Relaxed surfaces of Cu2SiZnS2Se2 (C2)

Miller indices refer to the conventional cell with roughly a = 7.6 Å, b = 10.7 Å, c = 5.4 Å, beta = 135.0°. A slab's termination, or an adsorbate's site, needn't be the most stable one. Unless it was free, the lattice is the bulk crystal's, which may come from another functional.

A (110) slab (6 Cu, 6 S, 6 Se, 3 Si and 3 Zn atoms), relaxed in r2SCAN with the first 8 atoms held:
24
Lattice="5.3975 0 0 -2.6665 5.9745 0 0 0 27.8701" pbc="T T F"
Cu 0.064 2.401 11.899
Se 1.436 4.306 12.527
Cu 2.763 0.296 12.97
S 4.035 2.031 13.692
Si 2.796 3.715 14.27
Se -1.242 5.471 14.818
Zn 0.097 1.437 15.429
S 1.556 3.19 15.971
Se 1.822 1.858 7.357
Cu 0.029 0.64 7.93
Cu 0.423 3.347 8.508
S 1.246 5.445 8.886
Si 2.693 1.217 9.39
Se -1.322 2.969 9.99
Zn 2.784 4.943 10.656
S 1.492 0.741 11.119
Cu 0.193 4.894 16.753
Se 4.179 0.849 17.341
Cu 2.692 2.693 17.943
S -1.352 4.481 18.385
Si 0.129 0.21 19.131
Zn 0.464 4.02 19.68
Se 1.49 1.886 19.845
S 1.687 5.582 20.729

A (10-1) slab (8 Cu, 8 S, 8 Se, 4 Si and 4 Zn atoms), relaxed in r2SCAN:
32
Lattice="5.4184 0 0 0 10.6501 0 0 0 24.9243" pbc="T T F"
Se 1.636 9.25 6.853
S 3.807 1.338 7.023
Si 2.764 0.013 8.192
Cu 5.268 1.764 8.528
Zn 0.326 8.452 8.551
Cu 2.787 5.439 9.478
S 1.536 1.111 9.692
Se 4.414 3.905 9.654
Se 3.934 9.295 9.737
S 1.123 6.666 9.916
Zn 2.814 2.545 10.978
Cu 0.044 10.647 11.019
Cu 2.766 7.701 11.126
Si 0.018 5.301 11.191
Se 1.412 3.958 12.427
S 4.111 1.199 12.472
S 4.178 6.524 12.452
Se 1.458 9.283 12.497
Si 2.852 10.626 13.734
Cu 0.104 2.376 13.799
Cu 2.826 5.322 13.905
Zn 0.056 7.87 13.947
S 1.747 1.341 15.009
Se 4.354 3.97 15.187
S 1.334 6.436 15.233
Se 3.874 9.231 15.27
Cu 0.083 0.113 15.446
Zn 2.544 3.127 16.373
Cu 3.02 7.089 16.396
Si 0.106 5.338 16.732
S 4.481 6.663 17.902
Se 1.233 3.925 18.071

A (110) slab (12 Cu, 12 S, 12 Se, 6 Si and 6 Zn atoms), relaxed in r2SCAN with the first 18 atoms held:
48
Lattice="6.5691 0 0 2.0812 9.818 0 0 0 28.6272" pbc="T T F"
Cu 2.21 0.939 11.899
Cu 6.535 5.848 11.899
Se 4.513 0.484 12.527
Se 2.269 5.393 12.527
Cu 5.743 2.519 12.97
Cu 3.499 7.428 12.97
S 1.281 2.083 13.692
S 5.606 6.992 13.692
Si 2.297 3.911 14.27
Si 6.622 8.82 14.27
Se 4.46 3.405 14.818
Se 2.216 8.314 14.818
Zn 1.347 0.509 15.429
Zn 5.672 5.418 15.429
S 1.304 4.82 15.971
S 5.629 9.729 15.971
Cu 4.471 1.902 16.728
Cu 2.227 6.811 16.728
Se 4.534 8.985 7.433
Se 6.556 4.227 7.527
Cu 0.602 0.311 7.985
Cu 3.228 1.053 8.577
Cu 7.76 5.892 8.62
S 3.381 6.002 8.819
S 5.475 1.2 8.942
Si 6.551 3.079 9.372
Si 4.333 7.814 9.391
Se 6.513 7.346 10.011
Se 2.139 2.482 10.056
Zn 3.447 4.481 10.523
Zn 7.757 9.335 10.563
S 3.379 8.77 11.141
S 5.598 3.884 11.184
Se 6.786 1.492 17.377
Se 4.559 6.392 17.393
Cu 1.283 3.63 17.923
Cu 5.673 8.486 17.899
S 3.481 3.125 18.401
S 7.847 8.024 18.435
Si 0.194 0.031 19.123
Si 4.598 4.863 19.083
Zn 1.577 6.127 19.601
Zn 4.071 1.449 19.73
Se 4.471 9.516 19.765
Se 6.645 4.323 19.907
Cu 4.244 7.451 20.569
S 3.455 5.502 20.811
S 5.829 0.743 20.853

A (11-1) slab (6 Cu, 6 S, 6 Se, 3 Si and 3 Zn atoms), relaxed in r2SCAN with the first 10 atoms held:
24
Lattice="5.4184 0 0 2.6771 5.9698 0 0 0 28.0136" pbc="T T F"
Cu 2.806 1.147 11.315
Se 6.923 5.243 11.884
Zn 5.515 3.34 12.427
S 1.392 1.513 13.12
Si 2.806 5.81 13.679
Se 4.107 4.028 14.282
Cu 2.838 2.033 14.79
S 4.284 0.379 15.358
Cu 5.547 4.677 16.129
Se 1.569 2.804 16.699
Se 4.3 1.763 7.018
Zn 3.183 0.017 8.117
S 6.778 3.915 8.267
Si 5.467 2.33 8.817
Se 1.325 0.51 9.528
Cu 2.77 4.441 9.931
S 4.224 2.818 10.577
Zn 5.527 0.932 17.227
S 4.103 5.049 17.878
Si 2.836 3.399 18.509
Se 4.042 1.519 19.147
Cu 5.803 5.23 19.232
Cu 5.726 2.736 20.01
S 1.93 4.068 20.335

A (001) slab (6 Cu, 6 S, 6 Se, 3 Si and 3 Zn atoms), relaxed in r2SCAN with the first 8 atoms held:
24
Lattice="6.5426 0 0 -2.1256 6.1877 0 0 0 23.8229" pbc="T T F"
Se 1.131 3.909 10.917
Cu 3.073 0.132 10.97
Se 5.413 0.742 11.023
Zn 5.361 3.169 10.97
Si 6.506 0.008 12.893
S 2.007 0.737 12.88
Cu 2.251 3.045 12.893
S 4.355 4.026 12.906
Se 5.592 0.751 6.668
Se 1.107 3.831 7.179
Zn 3.658 0.008 7.659
Cu 5.55 2.774 7.758
Cu 6.406 0.092 8.791
Si 2.173 3.094 9.013
S 2.096 0.929 9.087
S 4.197 3.906 9.087
Se 5.406 0.753 14.768
Zn 0.983 6.117 14.787
Se 0.888 3.719 14.883
Cu 4.877 3.137 14.972
Si 2.668 2.855 15.978
Cu -1.729 5.938 16.299
S 2.28 0.913 16.767
S 4.185 3.905 17.006

A (001) slab (12 Cu, 12 S, 12 Se, 6 Si and 6 Zn atoms), relaxed in r2SCAN with the first 24 atoms held:
48
Lattice="7.6024 0 0 0 10.6501 0 0 0 25.7065" pbc="T T F"
Si 7.588 0.034 10.93
S 2.006 4.119 10.943
S 5.567 4.119 10.917
Cu 7.588 5.262 10.93
Si 3.786 5.359 10.93
S 1.766 9.445 10.917
S 5.807 9.445 10.943
Cu 3.786 10.587 10.93
Se 0.023 1.35 12.8
Se 3.824 6.676 12.8
Se 3.733 1.35 12.906
Zn 5.68 2.803 12.853
Cu 1.878 2.9 12.853
Se 7.535 6.676 12.906
Zn 1.878 8.128 12.853
Cu 5.68 8.225 12.853
Si 3.771 0.034 14.777
S 1.751 4.119 14.763
S 5.792 4.119 14.79
Cu 3.771 5.262 14.777
Si 7.573 5.359 14.777
S 1.991 9.445 14.79
S 5.552 9.445 14.763
Cu 7.573 10.587 14.777
S 1.793 9.247 6.856
S 5.391 9.127 7.124
Cu 7.421 9.965 7.607
Si 3.533 9.779 7.889
Se 3.758 1.364 8.463
Se 0.291 6.523 8.89
Cu 2.075 8.165 8.894
Se 7.493 1.288 9.019
Se 3.884 6.562 9.035
Zn 6.004 7.844 9.087
Zn 1.964 2.338 9.591
Cu 5.463 2.289 9.725
Cu 2.095 7.614 15.981
Zn 5.594 7.663 16.116
Zn 1.554 2.519 16.619
Se 3.674 1.237 16.671
Se 0.064 6.613 16.688
Se 7.267 1.198 16.816
Cu 5.482 2.84 16.813
Se 3.799 6.689 17.243
Si 4.025 4.454 17.817
Cu 0.137 4.64 18.099
S 2.167 3.802 18.583
S 5.765 3.922 18.851
